Relaxed structures: F-43m ZnS(110) on P4/nmm Ba2OTe(001)

6 cells of ZnS(110) on 5 of Ba2OTe(001), with [1-10] along [120]; the film is strained by +5.0% and −1.0% in the plane and −1.8% along its normal. The learned potential PET-MAD placed the film on the substrate, for up to three pairs of terminations. DFT then relaxed up to 6 Å on each side of the interface, with the rest of the substrate held and the rest of the film rigid, and the same atoms of each slab alone.

The interface (40 Ba, 20 O, 60 S, 20 Te and 60 Zn atoms), relaxed in r2SCAN+rVV10:
200
Lattice="5.0417 10.0835 0 -10.0835 5.0417 0 0 0 50.4" pbc="T T F"
Ba -5.038 2.524 7.037
Ba 0.003 2.524 7.037
Ba -5.038 7.565 7.037
Ba 0.003 7.565 7.037
Ba -5.038 12.607 7.037
Te -7.561 5.045 7.359
Te -2.519 5.045 7.359
Te 2.523 5.045 7.359
Te -2.519 10.087 7.359
Te 2.523 10.087 7.359
O -5.037 2.526 9.417
O 0.005 2.526 9.417
O -5.037 7.567 9.417
O 0.005 7.567 9.417
O -5.037 12.609 9.417
Ba -2.528 2.521 10.319
Ba -5.048 5.042 10.323
Ba -0.006 5.042 10.323
Ba -7.57 7.563 10.319
Ba -2.528 7.563 10.319
Ba 2.514 7.563 10.319
Ba -5.048 10.083 10.323
Ba -0.006 10.083 10.323
Ba 5.036 10.083 10.323
Ba -2.528 12.605 10.319
O -7.563 5.042 11.199
O -2.521 5.042 11.199
O 2.521 5.042 11.199
O -2.521 10.084 11.199
O 2.521 10.084 11.199
Te -5.042 2.521 13.284
Te 0 2.521 13.284
Te -5.042 7.563 13.284
Te 0 7.563 13.284
Te -5.042 12.604 13.284
Ba -7.563 5.042 13.638
Ba -2.521 5.042 13.638
Ba 2.521 5.042 13.638
Ba -2.521 10.084 13.638
Ba 2.521 10.084 13.638
Ba -5.042 2.521 16.952
Ba 0 2.521 16.952
Ba -5.042 7.563 16.952
Ba 0 7.563 16.952
Ba -5.042 12.604 16.952
Te -7.563 5.042 17.307
Te -2.521 5.042 17.307
Te 2.521 5.042 17.307
Te -2.521 10.084 17.307
Te 2.521 10.084 17.307
O -5.042 2.521 19.391
O 0 2.521 19.391
O -5.042 7.563 19.391
O 0 7.563 19.391
O -5.042 12.604 19.391
Ba 2.51 7.55 20.216
Ba 0.008 0.033 20.284
Ba -2.529 2.482 20.318
Ba -5.036 5.043 20.256
Ba -0.028 5.003 20.32
Ba -7.563 7.581 20.299
Ba -2.543 7.559 20.291
Ba -5.056 10.052 20.285
Ba -0.008 10.106 20.274
Ba -2.504 12.608 20.26
O -7.554 5.019 21.149
O -2.545 10.102 21.136
O -2.529 5.019 21.218
O 2.523 9.96 21.201
O 2.483 5.153 21.293
Te -5.065 7.667 23.006
Te 0.018 2.471 23.074
Te 0.042 12.518 23.147
Te -0.24 7.487 23.497
Ba -2.639 4.963 23.61
Ba -7.453 5.132 23.561
Ba -2.507 10.098 23.585
Ba 2.542 10.059 23.64
Ba 2.419 4.993 23.69
Te -4.95 12.697 23.766
Zn -0.266 7.038 26.235
Zn -3.989 12.73 26.288
S -0.028 4.708 26.396
S -1.732 1.308 26.529
S -6.934 3.759 26.479
S -5.133 7 26.545
S 1.771 8.102 26.472
S -3.472 10.459 26.582
Zn -1.798 3.49 27.042
Zn -5.243 9.182 27.025
Zn 1.481 10.223 27.139
Zn -6.976 5.886 27.175
S -1.698 7.561 28.206
Zn -5.633 3.168 28.288
Zn 1.122 4.108 28.319
S -5.102 13.445 28.303
Zn -0.497 0.586 28.365
S -3.487 4.209 28.384
Zn -3.792 6.534 28.365
Zn 2.884 7.416 28.355
Zn -2.212 9.829 28.381
S -6.843 10.12 28.371
S -8.571 6.816 28.459
S -0.161 10.967 28.461
S -1.783 1.27 30.243
S -6.817 3.828 30.235
S -0.124 4.657 30.238
Zn -0.547 6.972 30.171
S -5.115 7.181 30.241
S 1.576 7.995 30.237
Zn -3.875 12.849 30.199
Zn -2.207 3.576 30.268
Zn -7.22 6.137 30.285
Zn -5.557 9.487 30.265
Zn 1.173 10.297 30.298
S -3.463 10.531 30.255
Zn -0.521 0.658 32.104
Zn -5.563 3.179 32.104
Zn 1.159 4.02 32.104
S -3.471 4.234 32.102
Zn -3.882 6.541 32.104
S -8.512 6.755 32.102
Zn 2.84 7.381 32.104
S -1.79 7.595 32.102
Zn -2.202 9.902 32.104
S -6.832 10.116 32.102
S -0.11 10.957 32.102
S -5.151 13.477 32.102
S -1.79 1.293 33.966
Zn -2.202 3.599 33.968
S -6.832 3.814 33.966
S -0.11 4.654 33.966
Zn -7.243 6.12 33.968
Zn -0.521 6.961 33.968
S -5.151 7.175 33.966
S 1.571 8.015 33.966
Zn -5.563 9.482 33.968
Zn 1.16 10.322 33.968
S -3.471 10.536 33.966
Zn -3.882 12.843 33.968
Zn -0.521 0.658 35.832
Zn -5.563 3.179 35.832
Zn 1.159 4.02 35.832
S -3.471 4.234 35.83
Zn -3.882 6.541 35.832
S -8.512 6.755 35.83
Zn 2.84 7.381 35.832
S -1.79 7.595 35.83
Zn -2.202 9.902 35.832
S -6.832 10.116 35.83
S -0.11 10.957 35.83
S -5.151 13.477 35.83
S -1.79 1.293 37.694
Zn -2.202 3.599 37.696
S -6.832 3.814 37.694
S -0.11 4.654 37.694
Zn -7.243 6.12 37.696
Zn -0.521 6.961 37.696
S -5.151 7.175 37.694
S 1.571 8.015 37.694
Zn -5.563 9.482 37.696
Zn 1.16 10.322 37.696
S -3.471 10.536 37.694
Zn -3.882 12.843 37.696
Zn -0.511 0.657 39.529
Zn -5.553 3.178 39.529
Zn 1.17 4.018 39.529
Zn -3.872 6.539 39.529
Zn 2.85 7.379 39.529
Zn -2.191 9.9 39.529
S -3.453 4.229 39.571
S -8.495 6.75 39.571
S -1.773 7.59 39.571
S -6.815 10.111 39.571
S -0.092 10.951 39.571
S -5.134 13.472 39.571
S -1.787 1.295 41.408
S -6.829 3.816 41.408
S -0.107 4.657 41.408
S -5.148 7.177 41.408
S 1.574 8.018 41.408
S -3.468 10.539 41.408
Zn -2.201 3.604 41.5
Zn -7.243 6.125 41.5
Zn -0.521 6.965 41.5
Zn -5.562 9.486 41.5
Zn 1.16 10.326 41.5
Zn -3.882 12.847 41.5
Zn -0.178 0.489 42.81
Zn -5.22 3.01 42.81
Zn 1.502 3.85 42.81
Zn -3.54 6.371 42.81
Zn 3.183 7.212 42.81
Zn -1.859 9.732 42.81
S -3.408 4.205 43.375
S -8.45 6.726 43.375
S -1.727 7.566 43.375
S -6.769 10.087 43.375
S -0.047 10.927 43.375
S -5.089 13.448 43.375

The strained slab of F-43m ZnS(110) alone (60 S and 60 Zn atoms), relaxed in r2SCAN+rVV10:
120
Lattice="5.0417 10.0835 0 -10.0835 5.0417 0 0 0 30.24" pbc="T T F"
S -1.729 1.259 6.644
S -6.77 3.78 6.645
S -0.048 4.622 6.645
S -5.09 7.141 6.644
S 1.633 7.982 6.644
S -3.409 10.502 6.644
Zn -1.861 3.426 7.211
Zn -6.903 5.947 7.21
Zn -0.181 6.788 7.211
Zn -5.221 9.308 7.21
Zn 1.5 10.148 7.21
Zn -3.542 12.669 7.211
Zn -0.522 0.658 8.517
Zn -5.564 3.179 8.519
Zn 1.159 4.02 8.518
Zn -3.884 6.539 8.518
Zn 2.839 7.38 8.518
Zn -2.203 9.901 8.518
S -3.47 4.231 8.612
S -8.511 6.754 8.611
S -1.79 7.593 8.612
S -6.83 10.114 8.611
S -0.108 10.954 8.612
S -5.151 13.475 8.612
S -1.774 1.283 10.449
S -6.816 3.804 10.449
S -0.093 4.644 10.449
S -5.135 7.165 10.449
S 1.588 8.005 10.449
S -3.454 10.525 10.449
Zn -2.192 3.593 10.487
Zn -7.234 6.114 10.487
Zn -0.512 6.955 10.486
Zn -5.554 9.475 10.487
Zn 1.169 10.315 10.487
Zn -3.873 12.836 10.486
Zn -0.523 0.654 12.325
Zn -5.565 3.175 12.325
Zn 1.157 4.015 12.325
S -3.473 4.23 12.323
Zn -3.884 6.536 12.325
S -8.515 6.751 12.323
Zn 2.838 7.377 12.325
S -1.792 7.591 12.323
Zn -2.204 9.897 12.325
S -6.834 10.112 12.323
S -0.112 10.952 12.323
S -5.154 13.473 12.323
S -1.792 1.289 14.187
Zn -2.204 3.595 14.189
S -6.834 3.81 14.187
S -0.112 4.65 14.187
Zn -7.246 6.116 14.189
Zn -0.523 6.956 14.189
S -5.153 7.171 14.187
S 1.569 8.011 14.187
Zn -5.565 9.477 14.189
Zn 1.157 10.318 14.189
S -3.473 10.532 14.187
Zn -3.884 12.838 14.189
Zn -0.523 0.654 16.052
Zn -5.565 3.175 16.052
Zn 1.157 4.015 16.052
S -3.473 4.23 16.051
Zn -3.884 6.536 16.052
S -8.515 6.751 16.051
Zn 2.838 7.377 16.052
S -1.792 7.591 16.051
Zn -2.204 9.897 16.052
S -6.834 10.112 16.051
S -0.112 10.952 16.051
S -5.154 13.473 16.051
S -1.792 1.289 17.915
Zn -2.204 3.595 17.917
S -6.834 3.81 17.915
S -0.112 4.65 17.915
Zn -7.246 6.116 17.917
Zn -0.523 6.956 17.917
S -5.153 7.171 17.915
S 1.569 8.011 17.915
Zn -5.565 9.477 17.917
Zn 1.157 10.318 17.917
S -3.473 10.532 17.915
Zn -3.884 12.838 17.917
Zn -0.513 0.653 19.75
Zn -5.555 3.173 19.75
Zn 1.167 4.014 19.75
Zn -3.874 6.535 19.75
Zn 2.848 7.375 19.75
Zn -2.194 9.896 19.75
S -3.456 4.224 19.792
S -8.497 6.745 19.792
S -1.775 7.586 19.792
S -6.817 10.106 19.792
S -0.095 10.947 19.792
S -5.136 13.468 19.792
S -1.789 1.291 21.629
S -6.831 3.812 21.629
S -0.109 4.652 21.629
S -5.15 7.173 21.629
S 1.572 8.014 21.629
S -3.47 10.534 21.629
Zn -2.204 3.599 21.721
Zn -7.245 6.12 21.721
Zn -0.523 6.961 21.721
Zn -5.565 9.482 21.721
Zn 1.158 10.322 21.721
Zn -3.884 12.843 21.721
Zn -0.181 0.485 23.03
Zn -5.222 3.006 23.03
Zn 1.5 3.846 23.03
Zn -3.542 6.367 23.03
Zn 3.18 7.207 23.03
Zn -1.861 9.728 23.03
S -3.41 4.201 23.596
S -8.452 6.721 23.596
S -1.73 7.562 23.596
S -6.771 10.083 23.596
S -0.049 10.923 23.596
S -5.091 13.444 23.596
